Relaxed structures from a DFT study of self-trapped holes (a peroxide at charge +2) in amorphous In-Ga oxide (In:Ga = 1:1)

They can include metastable forms and reference structures, such as a clean host or a free molecule. Learned potentials proposed many of the starting structures, and made any amorphous part.

A periodic cell (Ga36In36O108, charge +2), relaxed in r2SCAN:
180
Lattice="13.2129 0 0 0 13.2129 0 0 0 13.2129" pbc="T T T"
O 11.845 11.662 0.004
In 8.021 8.528 0.088
O 5.855 0.31 0.193
O 12.86 3.432 0.235
Ga 13.192 5.209 0.194
O 2.003 10.893 0.17
O 8.882 12.07 0.229
O 2.82 7.768 0.288
In 4.686 2.112 0.516
Ga 12.656 0.045 0.586
O 2.795 0.912 0.646
O 6.31 3.617 0.571
O 9.861 7.585 0.703
O 11.179 1.187 0.824
O 6.572 7.284 0.965
In 13.092 10.232 0.998
Ga 2.872 6.113 1.073
In 10.042 5.534 1.232
In 2.999 9.498 1.402
Ga 2.399 12.487 1.542
O 1.189 5.629 1.552
O 8.314 1.365 1.73
O 3.529 3.488 1.7
Ga 6.772 0.233 1.766
O 8.645 9.626 1.832
O 4.527 5.93 1.921
Ga 8.946 11.433 1.939
O 0.52 12.177 1.87
O 0.198 1.395 2.055
In 11.904 2.835 2.068
O 3.772 11.406 2.143
O 8.282 5.057 2.212
Ga 10.085 8.573 2.336
In 2.043 2.285 2.407
In 7.365 3.207 2.385
O 1.184 9.294 2.441
O 11.568 9.609 2.446
O 11.479 4.835 2.534
Ga 5.542 7.436 2.492
O 5.643 1.472 2.589
O 4.402 8.796 2.743
O 7.419 12.137 2.856
O 10.279 12.236 2.953
Ga 4.206 4.352 3.24
O 2.495 0.366 3.331
Ga 1.077 5.28 3.368
O 9.885 7.156 3.442
In 9.359 0.784 3.647
O 0.647 3.515 3.572
O 5.983 4.191 3.696
In 0.334 0.217 3.771
O 10.967 2.093 3.791
In 4.727 10.615 3.775
O 2.855 5.492 3.902
In 8.128 6.044 4.003
O 6.379 7.11 4.094
In 4.417 0.924 4.213
O 8.396 2.69 4.247
O 0.092 6.55 4.188
In 11.281 10.773 4.202
O 3.451 2.804 4.289
In 0.641 8.595 4.273
In 11.354 5.994 4.471
O 6.499 9.845 4.484
O 9.368 10.389 4.816
O 12.809 11.955 4.942
O 9.563 4.995 5.117
In 7.506 11.581 5.065
O 5.261 12.422 5.061
Ga 10.252 3.178 5.162
O 11.966 8.919 5.168
O 2.349 7.696 5.309
In 6.801 3.37 5.436
O 8.575 0.053 5.468
O 0.263 1.38 5.541
Ga 0.345 3.209 5.499
Ga 6.569 8.349 5.504
O 11.942 4.165 5.573
O 3.852 10.302 5.621
Ga 2.743 5.94 5.803
O 8.344 7.858 5.955
O 1.106 9.974 5.979
O 5.191 2.09 6.051
Ga 3.567 3.196 6.138
O 1.839 4.188 6.08
O 4.386 4.939 6.267
O 7.223 5.277 6.302
Ga 2.683 9.148 6.353
Ga 9.099 9.509 6.373
Ga 0.785 11.704 6.412
O 10.397 1.895 6.556
O 11.213 6.699 6.735
Ga 4.242 11.853 6.656
O 2.438 12.596 6.695
O 5.498 7.713 6.93
Ga 11.919 8.429 6.946
O 7.62 10.441 6.924
O 7.596 2.293 7.019
In 9.107 6.207 7.049
Ga 8.953 0.757 7.194
Ga 5.709 5.851 7.2
In 12.224 1.109 7.326
Ga 6.002 1.278 7.645
O 2.433 6.143 7.646
O 10.513 9.571 7.582
O 13.168 3.067 7.665
In 11.833 4.711 7.731
O 2.996 2.493 7.796
O 13.031 12.413 7.774
O 4.572 0.135 7.857
O 9.823 4.47 7.902
O 4.981 10.767 7.979
Ga 2.808 0.649 8.102
O 3.007 8.73 8.114
O 10.283 12.863 8.111
O 7.326 13.165 8.096
O 13.21 8.543 8.216
Ga 4.84 8.967 8.263
In 1.721 4.168 8.377
Ga 1.495 7.451 8.478
In 8.13 3.517 8.606
Ga 10.38 11.135 8.69
O 0.166 5.656 8.812
In 6.872 11.172 8.79
O 6.207 5.151 8.875
O 8.435 6.907 8.934
O 9.049 1.714 9.108
O 6.196 2.269 9.307
O 6.276 8.996 9.469
O 8.806 10.591 9.544
O 12.229 1.107 9.603
O 1.981 0.29 9.665
O 3.144 4.7 9.936
In 0.102 12.512 9.911
Ga 10.458 0.939 9.957
In 8.7 8.61 10.023
In 4.966 3.729 10.119
O 11.573 10.971 10.113
Ga 7.382 5.946 10.243
In 7.53 0.713 10.259
O 1.287 7.615 10.317
O 1.057 10.741 10.331
O 8.589 4.435 10.434
In 12.914 9.179 10.387
O 11.808 4.4 10.607
Ga 12.839 5.993 10.566
O 11.628 7.433 10.632
O 6.509 12.205 10.66
O 3.84 9.181 10.946
O 1.397 2.798 10.982
O 9.553 12.996 11.061
Ga 5.612 8.588 11.157
Ga 10.183 4.048 11.307
O 4.978 6.904 11.436
O 7.568 7.434 11.409
In 2.746 10.816 11.417
O 10.569 2.212 11.461
O 6.364 4.705 11.461
In 2.925 7.243 11.473
In 2.435 1.005 11.641
In 12.676 2.426 11.552
Ga 2.437 4.158 11.588
O 3.783 12.556 11.635
O 3.96 2.641 11.77
O 0.966 5.5 11.838
O 9.697 9.163 11.879
O 7.793 1.839 11.994
In 10.259 11.206 11.952
O 0.311 0.474 12.129
Ga 5.503 12.203 12.178
Ga 7.593 3.598 12.348
O 6.52 9.742 12.328
Ga 11.17 7.839 12.462
O 12.603 8.989 12.582
O 3.418 5.245 12.733
O 9.266 4.242 12.929
In 9.415 0.915 13.026
O 11.645 6.077 13.045
In 5.552 5.712 13.144
O 5.57 10.561 13.1

A periodic cell (Ga36In36O108, charge +2), relaxed in HSE06:
180
Lattice="13.2129 0 0 0 13.2129 0 0 0 13.2129" pbc="T T T"
O 11.841 11.66 0.021
In 8.017 8.521 0.073
O 5.848 0.314 0.191
Ga 13.203 5.203 0.191
O 1.998 10.871 0.2
O 8.901 12.065 0.232
O 12.83 3.44 0.255
O 2.799 7.753 0.337
In 4.678 2.108 0.513
Ga 12.654 0.042 0.587
O 6.304 3.604 0.582
O 2.796 0.904 0.653
O 9.845 7.572 0.692
O 11.178 1.187 0.823
O 6.578 7.269 0.946
In 13.081 10.239 1.01
Ga 2.881 6.081 1.075
In 10.05 5.52 1.203
In 2.964 9.481 1.451
O 1.204 5.594 1.554
Ga 2.396 12.484 1.55
O 8.305 1.355 1.741
O 3.528 3.473 1.713
Ga 6.763 0.229 1.764
O 8.642 9.617 1.811
O 4.539 5.919 1.911
Ga 8.928 11.425 1.937
O 0.52 12.188 1.868
O 0.193 1.399 2.076
In 11.897 2.824 2.075
O 8.303 5.023 2.195
O 3.734 11.383 2.179
Ga 10.078 8.567 2.318
In 2.038 2.281 2.405
In 7.355 3.195 2.394
O 11.544 9.619 2.439
O 11.435 4.808 2.54
Ga 5.551 7.427 2.47
O 1.151 9.296 2.465
O 5.637 1.465 2.587
O 4.435 8.801 2.728
O 7.391 12.115 2.84
O 10.244 12.231 2.966
Ga 4.21 4.339 3.246
O 2.496 0.384 3.335
Ga 1.094 5.279 3.373
O 9.896 7.159 3.438
In 9.353 0.787 3.643
O 0.665 3.519 3.576
O 5.985 4.178 3.705
In 0.352 0.216 3.774
O 10.944 2.093 3.785
In 4.74 10.613 3.776
O 2.87 5.494 3.903
In 8.164 6.028 3.958
O 6.434 7.106 4.052
In 4.423 0.936 4.21
O 8.388 2.694 4.249
O 0.082 6.546 4.163
In 11.276 10.774 4.192
O 3.464 2.803 4.301
In 0.628 8.585 4.29
In 11.353 5.974 4.444
O 6.487 9.85 4.527
O 9.375 10.382 4.81
O 12.826 11.939 4.911
O 5.246 12.434 5.043
O 9.558 4.999 5.115
In 7.526 11.575 5.056
Ga 10.247 3.173 5.158
O 11.974 8.937 5.175
O 2.341 7.699 5.305
In 6.816 3.379 5.447
O 8.569 0.057 5.454
O 0.242 1.384 5.528
Ga 0.349 3.21 5.491
Ga 6.592 8.316 5.476
O 11.938 4.163 5.552
O 3.824 10.323 5.596
Ga 2.742 5.947 5.807
O 8.351 7.872 5.978
O 1.095 9.966 6.001
O 5.209 2.115 6.06
Ga 3.575 3.205 6.139
O 1.838 4.201 6.067
O 4.374 4.955 6.293
O 7.226 5.262 6.341
Ga 2.682 9.157 6.337
Ga 9.105 9.523 6.377
Ga 0.781 11.703 6.399
O 10.396 1.89 6.557
Ga 4.239 11.867 6.634
O 11.216 6.706 6.718
O 2.431 12.588 6.703
O 5.517 7.707 6.906
Ga 11.921 8.434 6.948
O 7.673 10.508 6.93
O 7.61 2.298 7.023
In 9.111 6.217 7.047
Ga 8.953 0.742 7.188
Ga 5.712 5.847 7.221
In 12.228 1.133 7.323
Ga 6.003 1.292 7.649
O 13.163 3.084 7.637
O 2.388 6.154 7.64
O 10.521 9.579 7.575
In 11.848 4.739 7.683
O 13.028 12.437 7.747
O 4.569 0.147 7.835
O 2.957 2.483 7.758
O 9.85 4.493 7.895
O 5.019 10.772 7.923
Ga 2.807 0.648 8.097
O 3.038 8.73 8.09
O 10.264 12.85 8.125
O 7.325 13.187 8.098
O 13.205 8.529 8.229
Ga 4.87 8.978 8.211
In 1.717 4.181 8.347
Ga 1.518 7.486 8.492
In 8.182 3.505 8.586
Ga 10.364 11.123 8.7
O 0.147 5.622 8.832
In 6.878 11.198 8.778
O 6.181 5.183 8.905
O 8.452 6.919 8.934
O 9.06 1.707 9.12
O 6.202 2.282 9.304
O 6.242 9.008 9.469
O 8.788 10.573 9.536
O 12.229 1.089 9.59
O 1.983 0.3 9.666
O 3.143 4.63 9.906
In 0.112 12.512 9.868
Ga 10.464 0.904 9.951
In 8.676 8.614 10.034
In 4.986 3.731 10.136
O 11.57 10.96 10.109
Ga 7.397 5.943 10.23
In 7.533 0.736 10.256
O 1.315 7.638 10.321
O 8.592 4.431 10.398
In 12.916 9.177 10.395
O 1.042 10.753 10.351
Ga 12.826 5.966 10.574
O 6.497 12.243 10.635
O 11.809 4.386 10.686
O 11.656 7.426 10.657
O 3.82 9.211 11.026
O 1.391 2.786 11.069
O 9.563 12.977 11.068
Ga 5.588 8.603 11.154
Ga 10.161 4.006 11.29
O 7.552 7.435 11.393
O 10.576 2.184 11.455
O 6.382 4.707 11.476
O 4.947 6.926 11.455
In 2.909 7.296 11.524
In 2.713 10.835 11.453
In 2.429 1.007 11.65
In 12.667 2.418 11.593
Ga 2.441 4.166 11.571
O 3.769 12.554 11.649
O 3.978 2.631 11.771
O 0.97 5.504 11.836
O 9.697 9.162 11.875
O 7.817 1.839 11.997
In 10.276 11.196 11.961
O 0.307 0.478 12.145
Ga 5.503 12.22 12.159
O 6.523 9.74 12.321
Ga 7.582 3.587 12.379
Ga 11.181 7.844 12.471
O 12.592 9.014 12.586
O 3.421 5.239 12.725
O 9.258 4.25 12.904
In 9.421 0.893 13.025
In 5.546 5.72 13.126
O 11.677 6.114 13.101
O 5.632 10.585 13.072

A periodic cell (Ga36In36O108, charge +1, net moment 1 μB), relaxed in r2SCAN:
180
Lattice="13.2129 0 0 0 13.2129 0 0 0 13.2129" pbc="T T T"
O 11.856 11.646 0.016
O 2.747 7.856 0.146
O 2.003 10.95 0.113
O 5.803 0.189 0.198
O 12.849 3.413 0.233
Ga 13.169 5.193 0.197
In 8.086 8.433 0.176
O 8.909 12.101 0.259
In 4.691 2.093 0.508
Ga 12.646 0.042 0.585
O 2.79 0.924 0.624
O 6.312 3.627 0.585
O 11.165 1.176 0.842
O 9.959 7.59 0.776
Ga 2.853 6.228 0.979
In 13.142 10.223 0.984
In 10.026 5.52 1.225
O 6.658 7.263 1.158
In 3.092 9.561 1.278
O 1.206 5.655 1.514
Ga 2.404 12.503 1.52
Ga 6.769 0.224 1.747
O 8.294 1.378 1.732
O 3.519 3.493 1.66
O 4.474 5.997 1.901
O 8.735 9.63 1.88
O 0.534 12.181 1.863
Ga 8.975 11.437 1.952
O 0.191 1.396 2.063
In 11.892 2.832 2.071
O 3.791 11.448 2.134
O 8.308 5.096 2.301
In 2.038 2.297 2.399
In 7.377 3.245 2.394
Ga 10.174 8.587 2.383
O 1.276 9.295 2.384
O 11.482 4.845 2.52
O 11.668 9.607 2.51
O 5.62 1.458 2.554
Ga 5.527 7.44 2.613
O 4.408 8.835 2.689
O 7.431 12.142 2.851
O 10.29 12.24 2.99
Ga 4.183 4.365 3.195
O 2.494 0.377 3.321
Ga 1.077 5.303 3.333
O 9.905 7.212 3.526
O 0.633 3.538 3.552
In 9.33 0.782 3.656
O 5.951 4.202 3.677
In 0.349 0.205 3.764
O 10.92 2.116 3.787
In 4.715 10.624 3.767
O 2.845 5.478 3.896
In 8.117 6.17 4.067
O 0.069 6.564 4.142
In 4.417 0.926 4.207
In 0.634 8.613 4.199
In 11.275 10.778 4.249
O 8.354 2.68 4.265
O 3.444 2.807 4.269
O 6.295 7.13 4.252
O 6.493 9.822 4.442
In 11.34 5.98 4.489
O 9.362 10.406 4.871
In 7.484 11.557 5.048
O 12.795 11.977 4.955
O 9.527 5.003 5.145
O 5.252 12.424 5.073
Ga 10.204 3.186 5.166
O 2.353 7.679 5.241
O 11.991 8.925 5.185
In 6.769 3.415 5.444
O 8.559 0.024 5.476
O 0.25 1.389 5.524
Ga 0.33 3.217 5.482
O 11.919 4.16 5.578
O 3.94 10.266 5.643
Ga 6.503 8.464 5.688
Ga 2.741 5.939 5.79
O 1.166 9.998 5.865
O 5.177 2.099 6.038
O 8.313 7.833 5.964
Ga 3.561 3.211 6.122
O 1.828 4.179 6.067
O 4.383 4.953 6.286
Ga 2.713 9.12 6.279
O 7.202 5.265 6.384
Ga 9.071 9.48 6.396
Ga 0.788 11.684 6.399
O 10.375 1.892 6.56
Ga 4.238 11.826 6.688
O 2.435 12.583 6.681
O 11.188 6.69 6.754
O 7.475 10.285 6.881
O 7.574 2.275 7.004
Ga 11.898 8.418 6.952
In 9.074 6.222 7.118
O 5.457 7.758 7.109
Ga 8.935 0.737 7.201
In 12.217 1.099 7.316
Ga 5.687 5.897 7.257
Ga 5.993 1.263 7.629
O 2.387 6.136 7.622
O 10.511 9.588 7.553
O 13.153 3.055 7.657
In 11.803 4.686 7.745
O 4.552 0.142 7.842
O 2.998 2.511 7.795
O 13.019 12.39 7.755
O 9.791 4.483 7.972
O 2.889 8.73 8.037
Ga 2.788 0.659 8.077
O 4.894 10.771 8.089
O 10.266 12.84 8.123
O 7.302 13.123 8.075
O 13.183 8.552 8.222
In 1.71 4.173 8.371
Ga 1.47 7.465 8.455
In 8.083 3.496 8.602
Ga 4.642 9.022 8.607
Ga 10.374 11.103 8.712
O 0.142 5.627 8.81
In 6.846 11.129 8.788
O 6.188 5.126 8.915
O 8.344 6.942 8.97
O 9.009 1.684 9.107
O 6.175 2.244 9.305
O 8.788 10.557 9.506
O 1.906 0.342 9.612
O 12.202 1.088 9.592
O 6.296 9.084 9.649
Ga 10.43 0.902 9.942
O 3.152 4.76 9.947
In 0.088 12.485 9.893
In 4.955 3.721 10.12
O 11.584 10.972 10.123
In 8.48 8.631 10.191
In 7.497 0.681 10.274
Ga 7.417 5.911 10.297
O 1.326 7.564 10.307
O 1.076 10.729 10.339
In 12.942 9.157 10.41
O 8.531 4.323 10.483
O 3.81 9.136 10.467
O 11.777 4.373 10.593
Ga 12.846 5.96 10.571
O 11.681 7.414 10.632
O 6.456 12.191 10.655
O 1.391 2.822 10.949
O 9.525 12.975 11.064
Ga 10.164 4.023 11.332
In 3.049 7.199 11.359
Ga 5.516 9.017 11.402
In 2.813 10.78 11.372
O 10.55 2.182 11.461
In 12.663 2.428 11.524
O 6.292 4.738 11.489
O 3.727 12.62 11.489
In 2.394 1.018 11.61
Ga 2.439 4.172 11.593
O 7.925 7.122 11.611
O 5.12 7.243 11.72
O 3.934 2.665 11.777
O 0.947 5.45 11.846
O 9.768 9.154 11.895
O 7.731 1.818 12.014
In 10.249 11.196 11.978
O 0.287 0.492 12.125
Ga 5.394 12.136 12.142
O 7.042 9.778 12.209
Ga 7.559 3.599 12.322
Ga 11.179 7.824 12.445
O 12.63 8.958 12.596
O 4.836 10.393 12.623
O 3.458 5.34 12.656
In 9.402 0.935 13.024
O 9.248 4.18 12.966
O 11.611 6.026 12.995
In 5.628 5.801 13.202

A periodic cell (Ga36In36O108, charge +1, net moment 1 μB), relaxed in HSE06:
180
Lattice="13.2129 0 0 0 13.2129 0 0 0 13.2129" pbc="T T T"
O 11.844 11.64 0.029
In 8.089 8.423 0.15
O 2.02 10.923 0.144
O 5.795 0.206 0.213
Ga 13.192 5.195 0.198
O 2.722 7.85 0.214
O 12.799 3.436 0.263
O 8.923 12.083 0.256
In 4.678 2.086 0.508
Ga 12.636 0.035 0.582
O 2.79 0.916 0.64
O 6.307 3.569 0.632
O 11.163 1.185 0.825
O 9.945 7.562 0.758
Ga 2.871 6.19 0.971
In 13.135 10.234 0.992
In 10.065 5.477 1.124
O 6.712 7.229 1.174
In 3.052 9.541 1.356
O 1.233 5.622 1.516
Ga 2.408 12.494 1.523
O 3.52 3.483 1.673
Ga 6.752 0.204 1.767
O 8.289 1.336 1.761
O 4.5 5.982 1.873
O 8.729 9.608 1.852
Ga 8.943 11.417 1.945
O 0.538 12.195 1.85
O 0.186 1.403 2.087
In 11.889 2.827 2.088
O 8.36 5.01 2.208
O 3.755 11.418 2.185
Ga 10.179 8.585 2.34
In 2.037 2.289 2.399
In 7.367 3.197 2.424
O 1.241 9.309 2.423
O 11.429 4.831 2.521
O 11.649 9.622 2.486
O 5.622 1.443 2.582
Ga 5.541 7.421 2.591
O 4.457 8.833 2.692
O 7.372 12.069 2.83
O 10.244 12.219 2.996
Ga 4.2 4.339 3.205
O 2.499 0.393 3.331
Ga 1.113 5.307 3.342
O 0.651 3.55 3.548
O 9.939 7.236 3.52
In 9.343 0.776 3.657
O 5.974 4.2 3.704
In 0.373 0.199 3.764
O 10.893 2.127 3.777
In 4.742 10.622 3.784
O 2.884 5.489 3.888
In 8.194 6.163 3.881
O 0.073 6.559 4.124
In 4.421 0.928 4.22
O 6.372 7.054 4.201
In 0.64 8.604 4.233
In 11.271 10.769 4.231
O 8.353 2.688 4.282
O 3.461 2.808 4.27
In 11.341 5.968 4.457
O 6.472 9.787 4.53
O 9.37 10.34 4.835
O 12.829 11.941 4.908
In 7.519 11.52 5.044
O 9.451 5.034 5.142
O 5.254 12.428 5.066
Ga 10.182 3.185 5.164
O 2.372 7.688 5.236
O 12.007 8.94 5.183
O 8.586 13.2 5.447
O 0.22 1.398 5.497
Ga 0.324 3.225 5.464
In 6.781 3.425 5.473
O 11.89 4.166 5.533
Ga 6.501 8.339 5.641
O 3.88 10.311 5.617
Ga 2.757 5.949 5.787
O 1.147 9.965 5.93
O 5.184 2.125 6.042
O 1.827 4.204 6.028
O 8.297 7.822 6.005
Ga 3.564 3.223 6.114
O 4.385 4.968 6.309
Ga 2.724 9.124 6.287
Ga 9.072 9.475 6.395
Ga 0.79 11.677 6.385
O 10.374 1.873 6.546
O 11.203 6.699 6.714
Ga 4.242 11.84 6.677
O 2.43 12.576 6.688
O 7.197 5.011 6.816
Ga 11.914 8.427 6.946
O 7.603 10.432 6.922
O 7.599 2.19 6.955
In 9.084 6.215 7.11
O 5.467 7.729 7.07
Ga 8.931 0.697 7.179
In 12.223 1.129 7.304
Ga 5.63 5.888 7.387
O 10.517 9.576 7.546
Ga 5.992 1.277 7.626
O 13.155 3.089 7.597
O 2.347 6.142 7.605
O 2.936 2.493 7.726
In 11.849 4.744 7.683
O 13.014 12.417 7.716
O 4.546 0.16 7.825
O 9.873 4.491 7.927
O 2.933 8.71 8.035
O 4.943 10.778 8.047
Ga 2.78 0.66 8.067
O 10.236 12.813 8.135
O 7.294 13.146 8.107
O 13.185 8.528 8.236
In 1.707 4.183 8.324
In 8.155 3.489 8.465
Ga 1.49 7.476 8.48
Ga 4.651 9.066 8.631
Ga 10.361 11.077 8.716
O 0.139 5.611 8.841
In 6.874 11.158 8.801
O 8.371 6.933 8.96
O 9.026 1.693 9.102
O 5.894 5.42 9.149
O 6.186 2.344 9.246
O 8.794 10.532 9.54
O 1.903 0.36 9.609
O 12.197 1.072 9.559
O 6.293 9.107 9.657
In 0.096 12.486 9.841
Ga 10.431 0.858 9.912
O 3.098 4.644 9.901
O 11.595 10.961 10.105
In 7.495 0.744 10.245
In 4.959 3.753 10.17
In 8.5 8.607 10.167
O 8.477 4.328 10.341
Ga 7.38 5.92 10.276
O 1.371 7.604 10.319
In 12.964 9.163 10.414
O 1.075 10.754 10.367
O 3.813 9.194 10.487
O 11.745 4.357 10.636
Ga 12.794 5.923 10.586
O 11.705 7.425 10.644
O 6.455 12.261 10.643
O 1.354 2.797 11.082
O 9.542 12.956 11.066
Ga 10.081 3.963 11.203
O 10.535 2.156 11.43
In 3.043 7.289 11.422
Ga 5.526 9.065 11.409
In 2.805 10.811 11.407
O 3.711 12.643 11.508
In 2.373 1.023 11.623
In 12.62 2.423 11.588
Ga 2.411 4.186 11.569
O 6.323 4.723 11.562
O 7.87 7.154 11.578
O 3.947 2.664 11.785
O 0.929 5.454 11.834
O 5.087 7.324 11.815
O 9.77 9.145 11.893
O 7.756 1.813 12.014
In 10.262 11.183 11.97
O 0.266 0.494 12.142
Ga 5.398 12.178 12.128
O 7.048 9.821 12.238
Ga 7.535 3.569 12.392
Ga 11.197 7.848 12.444
O 3.452 5.363 12.61
O 12.635 8.989 12.595
O 4.888 10.44 12.616
O 9.232 4.217 12.853
In 9.408 0.894 13.013
O 11.668 6.079 13.022
In 5.639 5.831 13.191
